Relaxed surfaces of ReAu11Mg6Sc6Sn12 (Pm)

Miller indices refer to the conventional cell with roughly a = 9.2 Å, b = 13.7 Å, c = 6.4 Å, beta = 90.0°. A slab's termination, or an adsorbate's site, needn't be the most stable one. Unless it was free, the lattice is the bulk crystal's, which may come from another functional.

A (100) slab (11 Au, 6 Mg, 1 Re, 6 Sc and 12 Sn atoms), relaxed in RPBE with the first 18 atoms held:
36
Lattice="6.5389 0 0 0 14.0068 0 0 0 21.9332" pbc="T T F"
Sn 1.405 4.704 5.966
Sn 1.405 9.303 5.966
Au 3.117 2.438 6.244
Au 3.042 7.003 6.243
Au 3.117 11.569 6.244
Sn 1.533 0 6.359
Sc 4.727 0 6.482
Mg 4.645 4.711 6.477
Mg 4.645 9.296 6.477
Au 6.504 4.685 8.526
Mg 1.618 7.003 8.526
Au 6.504 9.321 8.526
Re 6.524 0 8.554
Sn 4.97 2.216 8.553
Sc 1.625 2.307 8.552
Sn 4.875 7.003 8.569
Sc 1.625 11.7 8.552
Sn 4.97 11.791 8.553
Sn 1.56 0 10.771
Sc 4.892 0 10.869
Sc 4.862 4.65 10.863
Sn 1.603 4.683 10.856
Au 3.257 7.003 10.899
Sn 1.603 9.324 10.856
Sc 4.862 9.357 10.863
Au 3.269 2.343 10.972
Au 3.269 11.664 10.972
Mg 1.277 2.33 12.908
Mg 1.277 11.676 12.908
Mg 1.342 7.003 12.972
Au 6.289 0 13.23
Au 6.29 4.69 13.186
Au 6.29 9.317 13.186
Sn 4.662 2.354 13.509
Sn 4.597 7.003 13.485
Sn 4.662 11.653 13.509

A (100) slab (11 Au, 6 Mg, 1 Re, 6 Sc and 12 Sn atoms), relaxed in RPBE with the first 18 atoms held:
36
Lattice="6.5389 0 0 0 14.0068 0 0 0 21.9332" pbc="T T F"
Sn 4.646 2.348 5.959
Sn 4.584 7.003 5.959
Sn 4.646 11.659 5.959
Au 6.285 0 6.208
Au 6.284 4.684 6.234
Au 6.284 9.322 6.234
Mg 1.333 7.003 6.448
Mg 1.283 2.324 6.52
Mg 1.283 11.683 6.52
Au 3.239 2.345 8.514
Au 3.228 7.003 8.549
Au 3.239 11.662 8.514
Sc 4.908 0 8.573
Sc 4.876 4.65 8.561
Sn 1.602 4.679 8.555
Sn 1.602 9.328 8.555
Sc 4.876 9.357 8.561
Sn 1.557 0 8.668
Sn 4.98 2.259 10.817
Sn 4.98 11.747 10.817
Sc 1.596 2.333 10.873
Au 6.529 4.688 10.942
Mg 1.548 7.003 10.851
Sn 4.845 7.003 10.868
Au 6.529 9.319 10.942
Sc 1.596 11.674 10.873
Re 6.519 0 10.96
Sc 4.683 0 12.904
Mg 4.64 4.722 12.955
Mg 4.64 9.285 12.955
Sn 1.537 0 13.099
Au 3.121 2.45 13.164
Au 3.013 7.003 13.15
Au 3.121 11.557 13.164
Sn 1.399 4.712 13.488
Sn 1.399 9.295 13.488

A (100) slab with H added as an adsorbate (11 Au, 1 H, 6 Mg, 1 Re, 6 Sc and 12 Sn atoms), relaxed in RPBE with the first 18 atoms held:
37
Lattice="6.5389 0 0 0 14.0068 0 0 0 21.9332" pbc="T T F"
Sn 4.646 2.348 5.959
Sn 4.584 7.003 5.959
Sn 4.646 11.659 5.959
Au 6.285 0 6.208
Au 6.284 4.684 6.234
Au 6.284 9.322 6.234
Mg 1.333 7.003 6.448
Mg 1.283 2.324 6.52
Mg 1.283 11.683 6.52
Au 3.239 2.345 8.514
Au 3.228 7.003 8.549
Au 3.239 11.662 8.514
Sc 4.908 0 8.573
Sc 4.876 4.65 8.561
Sn 1.602 4.679 8.555
Sn 1.602 9.328 8.555
Sc 4.876 9.357 8.561
Sn 1.557 0 8.668
Sn 4.966 2.233 10.813
Mg 1.538 6.998 10.837
Sn 4.978 11.76 10.839
Re 6.519 0.002 10.933
Sc 1.612 2.338 10.911
Au 6.518 4.672 10.934
Sn 4.849 6.989 10.852
Au 6.523 9.316 10.936
Sc 1.591 11.677 10.876
Mg 4.661 4.675 12.946
Mg 4.605 9.279 12.914
Sn 1.58 0.012 13.031
Sc 4.723 0.006 13.015
Au 3.02 6.966 13.121
Au 3.105 11.563 13.174
Au 3.221 2.402 13.303
Sn 1.517 4.605 13.353
Sn 1.439 9.271 13.451
H 4.49 1.643 14.311

A (100) slab with H added as an adsorbate (11 Au, 1 H, 6 Mg, 1 Re, 6 Sc and 12 Sn atoms), relaxed in RPBE with the first 18 atoms held:
37
Lattice="6.5389 0 0 0 14.0068 0 0 0 21.9332" pbc="T T F"
Sn 4.646 2.348 5.959
Sn 4.584 7.003 5.959
Sn 4.646 11.659 5.959
Au 6.285 0 6.208
Au 6.284 4.684 6.234
Au 6.284 9.322 6.234
Mg 1.333 7.003 6.448
Mg 1.283 2.324 6.52
Mg 1.283 11.683 6.52
Au 3.239 2.345 8.514
Au 3.228 7.003 8.549
Au 3.239 11.662 8.514
Sc 4.908 0 8.573
Sc 4.876 4.65 8.561
Sn 1.602 4.679 8.555
Sn 1.602 9.328 8.555
Sc 4.876 9.357 8.561
Sn 1.557 0 8.668
Sn 5.014 2.284 10.798
Mg 1.55 7.031 10.847
Sn 4.921 11.743 10.775
Sc 1.611 2.327 10.868
Au 0.017 4.704 10.937
Sn 4.858 7.018 10.853
Au 6.515 9.343 10.937
Sc 1.625 11.66 10.851
Re 0.003 13.959 11.07
H 0.313 12.639 12.118
Sc 4.609 0.063 12.883
Mg 4.544 9.376 12.871
Mg 4.724 4.825 12.994
Au 3.193 2.574 13.094
Au 3.011 7.058 13.143
Au 3.033 11.679 13.22
Sn 1.529 0.229 13.321
Sn 1.432 4.747 13.498
Sn 1.393 9.34 13.474

A (100) slab with H added as an adsorbate (11 Au, 1 H, 6 Mg, 1 Re, 6 Sc and 12 Sn atoms), relaxed in RPBE with the first 18 atoms held:
37
Lattice="6.5389 0 0 0 14.0068 0 0 0 21.9332" pbc="T T F"
Sn 1.405 4.704 5.966
Sn 1.405 9.303 5.966
Au 3.117 2.438 6.244
Au 3.042 7.003 6.243
Au 3.117 11.569 6.244
Sn 1.533 0 6.359
Sc 4.727 0 6.482
Mg 4.645 4.711 6.477
Mg 4.645 9.296 6.477
Au 6.504 4.685 8.526
Mg 1.618 7.003 8.526
Au 6.504 9.321 8.526
Re 6.524 0 8.554
Sn 4.97 2.216 8.553
Sc 1.625 2.307 8.552
Sn 4.875 7.003 8.569
Sc 1.625 11.7 8.552
Sn 4.97 11.791 8.553
Sn 1.552 0 10.766
Sc 4.844 4.627 10.848
Au 3.239 7.003 10.847
Sc 4.844 9.379 10.848
Sc 4.883 0 10.875
Sn 1.601 4.697 10.878
Sn 1.601 9.31 10.878
Au 3.259 2.336 10.961
Au 3.259 11.671 10.961
Mg 1.282 2.307 12.913
Mg 1.282 11.699 12.913
Mg 1.52 7.003 13.086
Au 6.326 4.653 13.167
Sn 4.794 7.003 13.242
Au 6.326 9.354 13.167
Au 6.249 0 13.25
Sn 4.67 2.369 13.492
Sn 4.67 11.638 13.492
H 3.226 7.003 14.297

A (100) slab with H added as an adsorbate (11 Au, 1 H, 6 Mg, 1 Re, 6 Sc and 12 Sn atoms), relaxed in RPBE with the first 18 atoms held:
37
Lattice="6.5389 0 0 0 14.0068 0 0 0 21.9332" pbc="T T F"
Sn 1.405 4.704 5.966
Sn 1.405 9.303 5.966
Au 3.117 2.438 6.244
Au 3.042 7.003 6.243
Au 3.117 11.569 6.244
Sn 1.533 0 6.359
Sc 4.727 0 6.482
Mg 4.645 4.711 6.477
Mg 4.645 9.296 6.477
Au 6.504 4.685 8.526
Mg 1.618 7.003 8.526
Au 6.504 9.321 8.526
Re 6.524 0 8.554
Sn 4.97 2.216 8.553
Sc 1.625 2.307 8.552
Sn 4.875 7.003 8.569
Sc 1.625 11.7 8.552
Sn 4.97 11.791 8.553
Sn 1.524 0 10.758
Sc 4.87 0 10.903
Sc 4.859 4.636 10.869
Sn 1.618 4.661 10.856
Au 3.264 7.003 10.9
Sn 1.618 9.346 10.856
Sc 4.859 9.37 10.869
Au 3.248 2.33 10.969
Au 3.248 11.677 10.969
Mg 1.325 7.003 12.902
Mg 1.492 2.228 13.127
Mg 1.492 11.779 13.127
Au 6.355 4.62 13.163
Au 6.355 9.386 13.163
Au 6.486 0 13.294
Sn 4.802 2.268 13.39
Sn 4.732 7.003 13.416
Sn 4.802 11.738 13.39
H 1.394 0 14.256

A (100) slab with S added as an adsorbate (11 Au, 6 Mg, 1 Re, 1 S, 6 Sc and 12 Sn atoms), relaxed in RPBE with the first 18 atoms held:
37
Lattice="6.5389 0 0 0 14.0068 0 0 0 21.9332" pbc="T T F"
Sn 4.646 2.348 5.959
Sn 4.584 7.003 5.959
Sn 4.646 11.659 5.959
Au 6.285 0 6.208
Au 6.284 4.684 6.234
Au 6.284 9.322 6.234
Mg 1.333 7.003 6.448
Mg 1.283 2.324 6.52
Mg 1.283 11.683 6.52
Au 3.239 2.345 8.514
Au 3.228 7.003 8.549
Au 3.239 11.662 8.514
Sc 4.908 0 8.573
Sc 4.876 4.65 8.561
Sn 1.602 4.679 8.555
Sn 1.602 9.328 8.555
Sc 4.876 9.357 8.561
Sn 1.557 0 8.668
Mg 1.53 7.003 10.814
Sn 4.87 7.003 10.848
Re 6.473 0 10.869
Sn 4.961 2.233 10.852
Sc 1.584 2.267 10.882
Au 6.526 4.661 10.947
Au 6.526 9.346 10.947
Sc 1.584 11.74 10.882
Sn 4.961 11.774 10.852
Mg 4.543 4.666 12.854
Mg 4.543 9.341 12.854
Sc 4.765 0 13.148
Au 3.028 7.003 13.084
Sn 1.394 0 13.197
Au 3.001 2.406 13.222
Au 3.001 11.6 13.222
Sn 1.41 4.754 13.457
Sn 1.41 9.253 13.457
S 6.224 0 15.03

A (100) slab with S added as an adsorbate (11 Au, 6 Mg, 1 Re, 1 S, 6 Sc and 12 Sn atoms), relaxed in RPBE with the first 18 atoms held:
37
Lattice="6.5389 0 0 0 14.0068 0 0 0 21.9332" pbc="T T F"
Sn 4.646 2.348 5.959
Sn 4.584 7.003 5.959
Sn 4.646 11.659 5.959
Au 6.285 0 6.208
Au 6.284 4.684 6.234
Au 6.284 9.322 6.234
Mg 1.333 7.003 6.448
Mg 1.283 2.324 6.52
Mg 1.283 11.683 6.52
Au 3.239 2.345 8.514
Au 3.228 7.003 8.549
Au 3.239 11.662 8.514
Sc 4.908 0 8.573
Sc 4.876 4.65 8.561
Sn 1.602 4.679 8.555
Sn 1.602 9.328 8.555
Sc 4.876 9.357 8.561
Sn 1.557 0 8.668
Sn 4.905 2.247 10.831
Sc 1.603 2.3 10.822
Mg 1.493 7.018 10.786
Sc 1.548 11.688 10.835
Sn 4.955 11.778 10.84
Sn 4.853 6.911 10.903
Au 6.497 9.311 10.901
Re 6.489 0.032 10.955
Au 6.506 4.625 11.028
Mg 4.704 9.37 12.937
Sn 1.982 4.78 12.994
Sn 1.59 13.93 13.01
Au 3.029 7.27 13.05
Au 3.086 11.538 13.146
Au 3.085 2.322 13.243
Sc 4.731 13.953 13.169
Mg 6.518 2.658 13.506
Sn 1.348 9.377 13.494
S 4.98 1.553 14.976
